Relaxed structures: GaPb on amorphous ZrO2

The learned potential PET-MAD made the oxide and the electrode by melting and quenching. DFT then relaxed the atoms toward forces of 0.1 eV/Å.

A periodic stack of oxide and electrode (Ga25O84Pb24Zr42), relaxed in r2SCAN:
175
Lattice="10.5 0 0 0 10.5 0 0 0 27.3098" pbc="T T T"
Zr 3.25 3.057 0.029
Zr 0.919 6.468 0.259
Zr 9.245 9.835 0.537
O 7.894 8.146 0.653
Zr 9.877 2.86 0.769
Zr 6.617 1.541 0.93
O 0.325 4.717 1.042
O 3.311 0.921 1.119
O 5.093 3.212 1.14
O 0.075 8.241 1.132
O 0.079 0.882 1.164
O 4.866 8.623 1.197
O 7.835 3.312 1.329
Zr 6.567 4.927 1.714
O 7.554 10.364 1.681
O 4.689 6.103 1.764
O 2.457 3.183 1.972
O 1.957 6.539 2.126
O 2.403 9.224 2.224
Zr 6.908 8.479 2.327
Zr 1.726 0.655 2.385
Zr 3.696 7.675 2.704
O 7.426 6.434 2.76
O 5.777 1.402 2.918
O 10.266 2.994 2.892
Zr 1.181 4.57 3.101
Zr 4.227 2.913 3.18
Zr 0.646 8.077 3.162
O 8.626 8.588 3.444
O 10.33 6.172 3.465
O 5.809 4.295 3.557
O 0.399 10.104 3.598
O 5.351 8.285 3.843
O 8.444 1.173 4.026
O 2.783 1.414 3.956
O 3.051 4.503 4.095
O 2.377 7.723 4.382
Zr 8.668 6.698 4.52
Zr 9.43 2.87 4.849
Zr 6.508 1.133 4.861
O 8.427 4.723 4.911
Zr 9.415 10.126 5.048
O 4.864 2.493 5.144
O 0.726 3.977 5.072
O 10.254 8.098 5.298
Zr 6.284 4.441 5.496
O 6.863 6.687 5.648
O 7.437 9.793 5.6
O 5.006 10.463 5.813
Zr 3.268 1.019 5.87
O 7.364 2.688 5.858
Zr 5.756 8.431 5.879
O 10.078 1.299 5.993
Zr 2.651 4.418 6.125
Zr 2.085 8.021 6.331
O 4.607 4.885 6.435
O 2.072 10.034 6.428
O 4.037 7.955 6.665
O 2.636 2.587 6.911
O 1.836 6.056 7.052
Pb 0.482 1.222 8.402
Pb 10.234 8.56 8.74
Ga 1.22 6.095 9.046
Pb 8.273 6.062 9.122
Pb 6.757 9.08 9.077
Ga 0.331 3.82 9.549
Pb 4.965 4.827 9.464
Pb 7.886 2.914 9.668
Ga 3.281 7.1 10.272
Ga 8.675 0.243 10.371
Ga 5.532 1.298 10.498
Pb 2.966 2.573 10.607
Ga 4.386 9.486 10.812
Ga 5.96 7.107 11.011
Pb 1.401 9.696 11.069
Ga 0.024 1.901 11.47
Pb 8.865 8.101 11.714
Pb 9.395 4.817 12.035
Pb 6.139 4.253 12.41
Pb 2.357 5.52 12.711
Pb 7.726 1.125 13.061
Ga 5.302 7.686 13.461
Ga 4.53 10.362 13.47
Ga 2.777 2.529 13.635
Ga 0.219 1.667 14.03
Ga 1.949 10.13 13.968
Ga 3.013 7.801 14.72
Ga 4.55 5.385 14.751
Pb 0.211 6.699 14.828
Pb 5.312 2.356 15.05
Ga 6.606 9.507 14.952
Pb 7.444 6.478 15.055
Pb 8.652 3.383 15.223
Ga 1.095 3.907 15.162
Pb 9.661 9.703 15.172
Ga 2.281 9.176 17.138
Pb 2.57 2.04 17.192
Ga 4.2 4.399 17.308
Ga 3.453 6.936 17.351
Pb 4.94 10.007 17.358
Pb 7.272 1.524 17.745
Ga 1.519 5.128 17.67
Ga 6.046 6.582 17.789
Ga 8.66 5.789 17.938
Ga 0.277 7.411 17.891
Pb 7.784 8.785 18.136
Pb 10.451 10.461 18.137
Pb 10.005 3.186 18.178
Ga 6.596 4.097 18.323
O 6.434 3.929 20.256
O 4.452 5.968 20.578
O 5.286 0.747 20.752
O 8.291 5.896 20.864
O 6.937 8.755 20.933
O 3.292 2.714 20.99
Zr 6.415 6.843 20.976
O 0.924 7.786 21.006
O 7.923 1.837 21.23
O 1.726 5.348 21.172
Zr 10.292 6.098 21.271
Zr 4.767 4.038 21.393
O 10.135 3.928 21.465
O 2.825 9.359 21.515
Zr 0.655 9.791 21.524
O 1.34 1.183 21.635
Zr 8.058 3.747 21.631
Zr 2.976 7.105 21.582
Zr 6.922 0.196 21.737
Zr 3.592 0.714 21.786
O 9.176 9.882 21.975
Zr 1.607 3.422 22.06
O 4.945 7.63 22.336
O 6.34 5.215 22.479
O 3.383 4.604 22.833
O 5.546 2.885 23.068
O 10.006 6.323 23.171
O 5.237 10.477 23.225
O 2.622 7.104 23.548
O 3.021 1.58 23.607
O 0.661 9.307 23.598
O 8.415 3.671 23.676
O 7.611 0.697 23.868
Zr 9.083 9.769 23.995
O 1.153 3.855 24.064
Zr 5.336 8.494 24.069
O 7.411 8.458 24.126
Zr 6.077 4.586 24.419
O 10.094 1.046 24.654
Zr 4.987 1.638 24.69
Zr 2.794 5.157 24.678
Zr 9.737 5.207 24.831
O 7.688 5.767 24.867
O 4.73 6.124 24.92
Zr 1.868 8.391 24.991
O 3.687 9.321 24.956
Zr 1.55 1.39 25.147
Zr 8.418 2.185 25.103
O 4.136 3.606 25.296
O 1.178 6.346 25.453
O 6.515 2.816 25.561
O 9.193 9.097 25.969
O 3.477 1.366 26.052
O 9.473 3.603 26.139
Zr 7.737 7.425 26.082
O 5.726 8.125 26.096
O 1.608 10.128 26.154
O 9.521 6.398 26.51
O 1.331 2.603 26.733
O 5.617 0.51 26.783
O 2.974 5.161 26.934
O 2.786 7.854 26.914
O 8.465 1.29 27.065
Zr 4.588 6.678 27.083
Zr 3.775 9.944 27.119
O 6.475 5.812 27.2

A periodic stack of oxide and electrode (Ga25O84Pb24Zr42), relaxed in r2SCAN:
175
Lattice="10.5 0 0 0 10.5 0 0 0 27.5357" pbc="T T T"
Zr 2.321 3.146 0.177
Zr 7.006 5.602 0.229
O 6.109 9.64 0.295
Zr 7.367 0.943 0.375
O 3.203 1.248 0.503
Zr 9.593 3.266 0.559
O 0.833 4.606 0.81
O 2.996 6.375 1.206
O 0.261 7.193 1.371
Zr 9.231 8.758 1.372
O 0.451 2.124 1.519
O 8.808 5.071 1.49
O 7.938 2.687 1.578
Zr 2.162 8.406 1.647
O 5.899 1.131 1.949
O 6.03 5.009 1.932
O 3.528 3.327 1.97
O 0.541 9.654 2.018
O 8.571 0.12 2.2
O 3.612 9.763 2.335
Zr 3.984 1.373 2.495
Zr 3.943 5.219 2.636
O 8.149 7.708 2.605
Zr 0.204 5.618 2.727
Zr 0.065 0.866 3.055
Zr 7.574 4.211 3.09
O 2.064 1.348 3.537
O 2.442 7.769 3.524
O 1.924 4.926 3.61
O 4.82 6.775 3.644
O 6.178 9.469 3.619
Zr 7.196 0.772 3.757
O 6.387 2.836 3.878
O 9.475 4.548 3.937
O 9.049 1.872 4.06
Zr 4.318 8.809 4.12
O 10.48 6.949 4.289
Zr 7.39 7.992 4.446
O 4.443 0.901 4.504
O 4.271 4.266 4.553
O 7.249 5.75 4.63
O 8.396 9.739 4.785
O 0.422 0.028 5.067
Zr 2.364 0.839 5.435
Zr 2.225 4.16 5.52
Zr 1.675 7.365 5.463
O 2.957 9.328 5.526
Zr 5.215 5.913 5.615
O 0.861 2.595 5.744
Zr 5.387 2.61 5.686
Zr 9.292 5.646 5.739
O 5.649 7.925 5.652
O 7.071 1.456 5.822
O 3.211 6.113 6.037
Zr 9.32 2.145 6.085
O 0.783 5.446 6.205
O 8.565 7.533 6.196
O 3.35 2.491 6.277
Zr 9.659 9.416 6.355
O 8.836 3.95 6.664
O 5.822 4.284 6.688
O 0.727 8.333 6.853
O 9.379 0.598 7.358
Pb 5.468 7.713 8.57
Ga 5.261 4.806 8.725
Pb 6.508 0.356 8.868
Pb 3.239 10.084 8.989
Ga 4.655 2.515 9.513
Ga 9.209 9.021 10.528
Pb 1.909 3.847 10.629
Ga 7.197 5.096 10.612
Pb 10.34 6.323 10.873
Pb 3.382 6.748 10.862
Ga 1.286 8.892 10.946
Pb 10.418 1.073 11.048
Ga 9.382 3.662 10.951
Ga 7.09 7.702 11.025
Ga 6.969 2.403 11.247
Ga 4.99 9.319 11.255
Ga 7.329 10.453 11.785
Pb 3.239 1.169 11.887
Pb 4.809 4.162 12.131
Ga 7.284 6.26 13.186
Ga 3.733 8.417 13.439
Ga 9.556 2.796 13.612
Ga 1.02 8.268 13.612
Ga 0.055 0.342 14.077
Pb 10.068 5.718 14.412
Pb 8.701 8.654 14.655
Ga 5.771 7.492 14.829
Pb 5.833 10.421 14.783
Pb 4.37 2.707 14.929
Pb 2.962 5.973 14.938
Pb 7.231 3.86 15.066
Pb 1.368 2.869 15.226
Ga 8.407 1.176 15.465
Pb 2.53 10.151 15.491
Ga 5.684 5.821 16.737
Pb 10.186 7.576 17.437
Ga 5.426 8.509 17.475
Ga 9.559 10.413 17.748
Pb 2.772 7.675 17.835
Ga 7.159 0.657 17.914
Pb 0.551 4.531 18.012
Ga 8.095 5.157 17.959
Ga 8.933 2.607 18.112
Pb 3.643 4.115 18.086
Pb 4.377 0.628 18.221
Pb 1.321 1.361 18.206
Ga 7.729 8.319 18.42
Ga 6.297 3.177 18.711
Pb 5.47 6.319 19.482
O 7.984 8.841 20.359
O 0.913 5.316 20.536
O 4.477 9.93 20.553
O 1.506 8.436 21.017
O 5.779 2.873 21.09
Zr 2.415 6.488 21.113
Zr 9.896 8.594 21.132
O 8.771 3.474 21.232
Zr 6.263 9.358 21.348
O 9.873 0.006 21.551
O 9.199 6.609 21.701
Zr 10.056 4.767 21.896
Zr 3.026 9.68 21.93
O 3.157 4.798 22.134
Zr 4.175 3.042 22.232
O 3.727 7.65 22.223
O 7.109 0.335 22.42
O 2.947 1.346 22.358
Zr 7.227 3.24 22.523
O 6.569 7.757 22.535
O 1.31 6.481 23.052
O 4.817 9.688 23.098
O 9.616 8.625 23.23
Zr 9.044 0.173 23.345
O 5.82 4.512 23.284
O 0.602 3.81 23.528
O 8.578 4.727 23.552
Zr 8.33 6.811 23.613
O 5.504 2.216 23.719
O 1.77 9.814 23.652
Zr 4.968 7.635 23.939
O 8.172 2.089 23.954
Zr 2.211 4.994 24.107
O 3.259 3.207 24.224
O 0.009 1.181 24.317
Zr 2.079 1.365 24.324
Zr 5.945 0.368 24.385
Zr 1.073 8.078 24.589
O 4.251 5.716 24.837
O 7.686 9.836 24.799
O 6.822 7.042 24.935
Zr 9.672 3.033 24.973
O 9.802 6.807 24.974
O 3.062 7.795 24.972
Zr 5.163 3.844 25.184
O 3.583 0.625 25.339
O 5.288 9.096 25.476
O 1.672 5.81 25.908
O 1.232 2.67 26.047
O 5.963 1.231 26.347
O 6.659 4.243 26.41
O 9.512 4.521 26.388
Zr 7.109 8.563 26.397
O 0.675 8.237 26.533
O 8.858 2.004 26.709
Zr 3.578 6.62 26.715
O 3.757 4.234 26.829
Zr 10.419 6.317 26.926
Zr 4.314 10.3 27.074
O 5.566 6.868 27.244
O 8.541 9.794 27.311
O 8.394 7.172 27.401
O 3.264 8.603 27.463

A periodic stack of oxide and electrode (Ga25O84Pb24Zr42), relaxed in r2SCAN:
175
Lattice="10.5 0 0 0 10.5 0 0 0 27.4076" pbc="T T T"
O 3.051 2.339 0.058
Zr 7.652 9.652 0.121
O 9.607 3.413 0.22
Zr 3.992 4.291 0.238
O 5.694 5.558 0.176
Zr 7.726 2.372 0.28
O 1.747 8.363 0.415
O 5.585 2.657 0.521
O 0.931 0.96 0.761
O 9.687 9.002 0.802
O 8.764 0.769 0.98
O 2.939 5.841 1.013
O 8.008 6.174 1.151
O 3.378 10.489 1.198
O 6.235 0.349 1.262
O 1.363 3.529 1.64
O 0.249 6.035 1.551
Zr 6.03 6.931 1.637
O 4.658 8.364 1.846
O 7.341 8.554 2.008
Zr 2.541 1.811 2.143
O 7.707 3.234 2.141
Zr 2.56 8.821 2.205
O 3.971 3.759 2.322
Zr 9.799 3.988 2.273
Zr 10.128 0.191 2.424
Zr 9.269 7.372 2.383
Zr 5.865 2.651 2.942
Zr 2.344 5.049 2.933
O 1.724 0.144 3.071
O 4.363 1.219 3.121
O 0.323 8.668 3.084
Zr 5.551 9.935 3.07
O 10.182 2.158 3.18
O 8.889 5.464 3.34
O 2.498 7.077 3.314
O 5.974 6.338 3.488
O 6.757 1.019 3.817
O 0.589 4.553 4.006
O 3.776 9.275 4.067
O 9.164 10.329 4.144
O 2.372 2.469 4.187
O 8.839 7.591 4.496
O 5.771 3.54 4.7
O 3.149 5.175 4.843
O 6.42 9.154 4.834
Zr 2.724 0.331 5.035
Zr 0.492 2.696 5.222
Zr 9.601 5.689 5.196
Zr 6.481 7.129 5.198
Zr 2.876 7.292 5.276
Zr 10.401 8.98 5.323
Zr 7.702 0.125 5.497
O 0.729 0.72 5.594
O 0.656 6.924 5.67
O 9.252 3.701 5.77
Zr 3.659 3.411 5.905
O 1.979 9.049 5.886
O 4.711 7.186 6.04
O 3.907 1.4 6.136
O 7.621 5.708 6.089
Zr 7.001 3.649 6.325
O 7.39 1.741 6.577
O 1.788 3.394 6.593
O 8.948 9.434 6.574
O 5.175 3.907 7.188
Pb 1.685 1.374 8.931
Pb 8.619 4.114 9.179
Ga 7.091 6.644 9.631
Pb 5.306 4.156 9.657
Pb 4.472 0.242 9.844
Ga 7 1.422 9.837
Pb 4.133 7.573 9.803
Ga 9.574 1.384 9.993
Pb 8.252 9.248 10.001
Pb 2.099 5.062 10.122
Pb 1.133 9.011 10.642
Ga 3.182 2.541 11.176
Pb 9.71 6.217 11.154
Ga 1.016 1.266 11.84
Ga 7.785 3.411 11.802
Ga 6.338 7.067 12.094
Ga 3.771 5.831 12.311
Ga 7.345 0.499 12.575
Ga 5.113 1.732 12.816
Pb 4.155 9.165 12.827
Ga 5.801 4.474 13.007
Ga 9.465 1.954 13.356
Ga 9.006 4.876 13.697
Ga 2.728 1.194 13.837
Ga 7.406 8.695 13.782
Pb 1.689 6.981 13.987
Pb 0.225 9.848 14.024
Pb 1.089 3.762 14.509
Ga 9.24 7.217 14.927
Pb 5.075 7.072 15.163
Pb 4.218 3.611 15.296
Pb 7.05 1.896 15.372
Ga 7.049 4.863 15.385
Ga 9.98 1.821 16.175
Ga 3.054 0.386 16.363
Ga 7.022 8.949 16.45
Pb 2.321 8.106 16.941
Ga 7.113 6.361 17.649
Ga 0.678 10.499 17.618
Pb 9.901 4.413 17.718
Ga 8.541 0.173 17.766
Pb 9.662 7.732 17.758
Pb 5.535 0.641 17.852
Pb 2.201 2.715 17.959
Pb 6.904 3.602 18.249
Ga 4.435 4.921 18.437
Ga 1.925 5.686 18.354
Pb 5.044 8.026 18.432
Pb 9.911 1.882 19.629
O 1.831 6.352 20.267
O 4.277 4.679 20.644
O 2.828 9.797 20.651
O 5.052 1.5 20.843
O 7.156 3.9 20.958
O 10.305 8.524 21.036
O 6.879 9.624 21.07
Zr 4.853 10.023 21.087
Zr 3.546 6.412 21.448
Zr 1.114 10.178 21.42
Zr 5.292 3.261 21.633
O 9.956 4.853 21.671
Zr 0.506 6.663 21.79
O 4.856 7.868 21.771
Zr 8.368 8.78 21.948
O 7.346 6.725 21.96
O 1.683 1.651 22.159
Zr 8.039 4.858 22.385
Zr 0.576 3.264 22.595
O 2.13 7.49 22.675
O 1.754 4.929 22.765
O 9.362 10.363 22.853
O 4.365 10.448 23.08
O 9.607 7.269 23.195
O 4.108 2.865 23.34
O 6.446 3.999 23.334
O 4.334 5.739 23.256
O 1.69 9.963 23.322
O 9.351 2.89 23.528
Zr 5.91 7.031 23.488
O 6.869 1.254 23.717
O 7.265 8.775 23.82
Zr 2.828 1.159 23.932
Zr 8.839 1.032 24.365
O 1.705 2.876 24.537
Zr 2.914 4.677 24.501
O 4.65 8.28 24.515
Zr 2.552 8.423 24.506
O 7.475 6.142 24.594
Zr 5.784 10.092 24.58
Zr 5.92 2.839 24.847
Zr 9.063 7.754 25.069
O 4.601 1.258 25.315
O 2.573 6.548 25.351
O 0.639 8.182 25.526
O 4.506 4.129 25.648
O 10.478 1.308 25.741
O 9.086 9.738 25.722
O 2.438 10.246 25.653
O 7.309 1.039 26.128
O 7.364 3.693 26.068
O 9.73 6.143 26.24
O 1.886 4.514 26.484
O 5.647 9.638 26.535
O 7.553 7.777 26.579
Zr 7.698 5.64 26.656
Zr 0.512 9.935 26.686
Zr 0.95 2.717 26.904
Zr 1.203 6.486 27.094
Zr 4.666 0.76 27.363

A periodic stack of oxide and electrode (Ga25O84Pb24Zr42), relaxed in r2SCAN:
175
Lattice="10.5 0 0 0 10.5 0 0 0 27.2289" pbc="T T T"
O 6.223 4.144 0.101
Zr 7.348 9.024 0.132
Zr 3.726 9.887 0.121
O 8.772 3.438 0.24
Zr 7.824 5.602 0.182
O 8.219 0.347 0.264
Zr 6.92 2.15 0.361
Zr 4.318 6.276 0.494
O 2.324 6.399 0.658
O 0.033 1.64 1.059
O 8.408 7.624 1.247
O 0.707 4.111 1.291
O 3.982 8.277 1.343
O 2.747 0.53 1.404
O 0.158 9.416 1.417
O 5.401 1.734 1.744
O 3.581 4.458 1.737
O 0.344 6.857 1.983
O 6.254 9.415 1.999
O 8.181 4.986 2.141
O 5.615 6.426 2.135
O 7.809 2.118 2.287
Zr 9.473 3.288 2.263
Zr 1.101 0.56 2.545
Zr 1.782 5.429 2.462
Zr 4.059 2.774 2.833
Zr 9.614 8.187 2.954
Zr 6.799 0.552 3.18
Zr 4.919 8.226 3.17
O 8.633 10.01 3.351
Zr 6.845 5.542 3.526
O 2.364 1.89 3.631
O 3.037 6.9 3.591
O 10.293 1.882 3.651
O 0.005 4.487 3.716
O 5.403 4.041 3.847
O 8.148 7.102 4.114
O 0.644 9.684 4.09
O 5.184 1.491 4.346
O 2.633 4.331 4.293
O 3.61 9.343 4.401
O 6.167 9.467 4.53
O 0.221 7.152 4.638
O 5.585 6.833 4.76
Zr 1.017 3.075 4.929
O 7.836 4.374 4.947
O 7.724 1.442 4.989
Zr 2.009 8.144 4.985
Zr 9.422 0.374 5.118
Zr 3.967 5.548 5.277
Zr 9.536 5.614 5.411
Zr 6.262 2.939 5.536
Zr 7.208 8.11 5.93
Zr 4.817 10.358 5.911
O 0.248 1.559 6.156
O 2.835 6.819 6.237
O 8.683 9.376 6.171
O 0.257 4.395 6.287
O 5.114 4.377 6.396
O 8.292 6.562 6.764
O 5.473 1.542 6.9
O 5.721 8.966 6.977
Pb 2.098 9.777 7.817
Ga 0.445 1.835 8.123
Pb 2.807 3.249 8.465
Pb 8.326 2.949 8.638
Ga 5.379 2.143 8.796
Ga 8.418 6.154 8.758
Ga 3.034 6.065 9.034
Pb 5.694 5.057 9.161
Pb 0.591 7.32 9.15
Ga 4.146 8.302 9.359
Ga 3.723 0.442 9.816
Pb 9.693 10.245 9.78
Pb 7.006 8.407 9.883
Ga 6.969 0.974 10.505
Pb 1.729 2.361 11.241
Pb 8.65 4.02 11.436
Ga 2.637 7.27 11.705
Pb 3.983 4.701 12.048
Ga 3.323 9.771 12.196
Ga 8.206 6.905 12.43
Ga 9.916 1.155 12.568
Pb 0.743 5.204 12.595
Pb 0.161 8.56 12.552
Pb 5.342 7.787 12.666
Pb 4.752 1.622 12.946
Ga 6.57 4.875 13.22
Ga 7.523 2.172 13.338
Pb 7.66 9.788 13.55
Ga 1.759 0.648 13.755
Ga 0.268 2.926 14.549
Ga 8.014 6.394 15.153
Pb 3.006 5.604 15.423
Ga 2.86 2.43 15.468
Ga 0.007 5.704 15.566
Pb 5.341 7.77 15.844
Pb 1.103 8.512 15.751
Ga 5.988 4.618 15.898
Ga 6.672 10.332 16.277
Ga 9.175 9.95 16.436
Ga 5.554 2.074 16.458
Pb 8.473 2.694 16.53
Ga 0.745 0.967 16.61
Pb 3.559 10.257 16.843
Pb 0.95 3.784 17.636
Ga 3.877 3.392 17.718
Ga 7.24 6.103 17.697
Pb 9.922 7.081 18.188
Pb 4.347 6.149 18.351
Pb 7.404 9.015 18.632
O 0.533 10.13 20.644
O 7.618 2.473 20.662
O 0.722 3.14 20.683
O 7.647 5.93 20.738
O 3.097 1.316 21.028
O 0.293 6.707 21.039
O 5.795 0.287 21.071
O 2.918 8.129 21.167
O 5.415 8.08 21.165
Zr 7.694 0.55 21.296
O 5.059 4.381 21.296
Zr 7.126 4.136 21.522
Zr 1.015 1.375 21.556
Zr 0.495 4.863 21.714
Zr 4.176 6.495 21.72
Zr 0.967 8.549 21.679
Zr 7.27 7.509 21.776
Zr 4.164 9.916 21.832
O 8.507 9.157 21.995
Zr 3.75 2.957 22.067
O 2.61 4.994 22.062
O 9.56 1.371 22.357
O 9.052 4.405 22.573
O 2.272 9.943 22.862
O 5.862 6.424 23.029
O 1.901 2.469 23.131
O 4.451 1.402 23.303
O 7.306 0.51 23.381
O 6.785 3.371 23.387
O 3.428 7.108 23.61
O 8.331 7.205 23.642
O 4.934 9.253 23.641
O 0.64 5.425 23.675
O 0.313 8.659 23.663
Zr 8.577 2.218 23.943
O 3.97 3.866 23.975
Zr 8.857 9.294 24.106
Zr 2.519 5.405 24.439
Zr 9.211 5.549 24.415
Zr 2.386 8.79 24.645
Zr 5.645 0.458 24.782
Zr 5.505 7.474 24.846
Zr 2.844 2.095 24.948
O 9.423 0.559 24.989
O 9.701 3.502 24.995
Zr 5.739 3.905 25.165
O 6.964 9.065 25.183
O 7.416 5.202 25.337
O 3.406 0.1 25.369
O 7.085 2.059 25.511
O 1.61 6.976 25.482
O 4.512 5.636 25.696
O 2.038 3.928 25.8
O 4.67 2.287 25.903
O 1.138 1.528 25.998
O 4.002 8.177 26.001
O 9.401 8.728 26.222
O 9.716 5.924 26.476
O 1.532 9.292 26.517
Zr 0.319 3.266 26.701
Zr 10.274 0.085 26.837
O 5.633 10.453 26.849
O 6.338 7.12 26.851
Zr 0.544 7.474 27.203

A periodic stack of oxide and electrode (Ga25O84Pb24Zr42), relaxed in r2SCAN:
175
Lattice="10.5 0 0 0 10.5 0 0 0 27.0788" pbc="T T T"
Zr 2.251 2.553 0.182
Zr 2.194 8.008 0.185
Zr 9.798 0.271 0.322
Zr 7.582 2.858 0.628
Zr 9.948 5.572 0.618
O 3.475 4.027 0.752
O 0.887 9.477 0.877
O 3.759 6.532 1.004
O 1.088 6.609 1.13
O 6.067 9.554 1.107
O 3.392 1.148 1.211
O 0.932 4.021 1.172
O 6.44 6.978 1.276
O 0.775 1.481 1.373
O 3.355 9.055 1.436
O 6.125 1.668 1.677
O 6.121 4.305 1.67
O 8.686 1.455 1.832
O 8.838 4.21 1.766
O 8.804 9.404 1.83
Zr 2.424 5.238 2.155
O 9.201 6.704 2.201
Zr 4.843 7.897 2.263
Zr 2.082 0.032 2.351
Zr 7.239 0.002 2.604
Zr 10.358 2.7 2.849
Zr 7.456 5.785 2.757
Zr 5.582 3.076 3.309
O 3.768 4.327 3.418
O 3.006 6.876 3.483
Zr 9.532 8.282 3.504
O 5.644 6.561 3.643
O 1.548 1.692 3.735
O 4.113 1.792 3.747
O 0.889 4.357 3.704
O 5.733 9.221 3.653
O 0.708 9.509 3.767
O 3.193 9.793 3.969
O 7.228 4.177 4.058
O 6.54 1.306 4.203
O 7.99 7.11 4.345
O 9.517 1.727 4.437
O 8.232 9.655 4.364
O 0.422 7.056 4.766
Zr 2.139 8.284 4.943
Zr 4.661 0.289 4.993
Zr 2.891 3.001 5.038
Zr 4.303 5.802 5.071
Zr 6.427 8.062 5.298
O 5.056 3.794 5.41
Zr 0.709 0.902 5.609
Zr 0.456 5.136 5.631
O 4.162 7.869 5.62
Zr 7.957 0.851 5.778
O 2.597 5.023 5.782
O 1.071 2.86 6.04
O 9.075 4.808 5.978
O 3.279 1.277 6.067
Zr 7.152 4.344 6.128
O 6.102 6.181 6.206
O 6.267 9.986 6.165
O 1.581 9.573 6.39
O 9.646 0.426 6.716
O 7.308 2.466 6.705
Ga 1.083 6.428 8.297
Ga 1.662 9.059 8.33
Pb 9.234 8.245 8.542
Pb 3.387 3.537 8.774
Ga 0.358 4.012 9.003
Pb 5.92 8.581 9.272
Pb 3.639 0.366 9.417
Ga 8.195 4.984 9.443
Ga 3.484 6.859 9.426
Pb 0.108 0.871 9.452
Pb 7.264 1.147 9.745
Ga 5.622 5.22 9.708
Ga 10.184 6.434 10.653
Ga 2.065 5.113 10.824
Ga 9.223 3.058 10.931
Pb 5.039 2.686 11.328
Ga 3.684 8.621 11.316
Pb 8.726 9.252 11.508
Pb 1.614 0.155 12.172
Pb 7.608 5.825 12.456
Ga 6.013 8.366 12.473
Ga 0.474 4.31 12.823
Ga 6.772 0.531 13
Pb 1.409 7.318 12.963
Ga 9.019 1.88 13.256
Pb 4.287 5.94 13.275
Pb 2.824 2.839 13.681
Pb 4.118 10.216 14.022
Pb 6.251 3.36 14.3
Ga 9.612 6.557 14.56
Pb 9.65 9.539 14.626
Ga 9.386 3.874 14.8
Ga 0.418 1.721 15.114
Pb 6.544 7.767 15.383
Ga 7.223 0.217 15.917
Ga 3.239 6.862 16.6
Ga 8.39 5.314 16.726
Pb 3.269 3.87 16.804
Ga 0.691 6.156 16.759
Ga 3.612 9.401 16.791
Ga 1.005 8.872 17.016
Ga 4.624 1.261 17.074
Ga 1.964 1.121 17.235
Pb 7.007 2.765 17.472
Pb 0.055 3.481 17.719
Pb 5.707 5.848 17.746
Pb 9.518 0.411 17.784
Pb 9.139 7.542 18.341
Pb 6.284 9.237 18.265
O 2.595 0.366 20.334
O 10.308 6.598 20.55
O 3.135 7.364 20.628
O 7.312 1.091 20.76
O 2.035 4.24 20.826
O 0.062 2.437 20.968
O 8.627 4.162 21.036
O 5.07 4.843 21.011
Zr 2.04 2.023 21.185
O 7.081 6.927 21.174
Zr 3.184 9.195 21.322
O 5.228 9.687 21.289
Zr 0.079 4.791 21.434
Zr 8.656 2.143 21.635
Zr 3.356 5.624 21.59
Zr 6.882 5.051 21.725
O 3.91 2.206 21.985
Zr 5.717 1.105 22.091
Zr 10.3 7.825 22.139
O 1.226 9.288 22.084
O 8.628 8.926 22.198
Zr 6.515 8.389 22.336
O 6.879 2.9 22.51
O 1.459 6.351 22.663
O 4.787 7.387 22.977
O 9.379 6.164 23.064
O 1.744 1.518 23.277
O 0.401 3.932 23.26
O 6.771 10.308 23.299
O 9.279 1.199 23.414
O 3.184 4.58 23.43
O 3.41 9.598 23.366
O 6.691 5.255 23.717
O 5.251 1.789 24.016
Zr 3.439 2.641 24.09
Zr 8.593 9.813 24.143
Zr 1.501 10.07 24.091
O 10.38 8.779 24.193
O 8.587 3.666 24.442
Zr 1.532 5.35 24.421
O 7.454 7.967 24.44
Zr 6.545 3.28 24.615
Zr 10.249 2.554 24.731
Zr 4.15 8.104 24.747
Zr 8.396 5.858 24.762
O 1.705 3.351 25.411
O 4.742 3.981 25.419
O 2.688 6.701 25.506
O 0.398 0.647 25.586
O 10.348 5.33 25.682
O 2.487 9.179 25.652
O 5.286 9.492 25.786
O 3.459 1.506 25.868
O 5.471 6.92 25.934
O 8.325 9.865 26.214
O 6.515 1.847 26.252
O 7.133 4.502 26.376
O 9.289 2.293 26.607
O 8.536 6.843 26.619
Zr 6.976 8.233 26.643
Zr 5.02 0.649 26.969
Zr 5.137 5.184 26.986
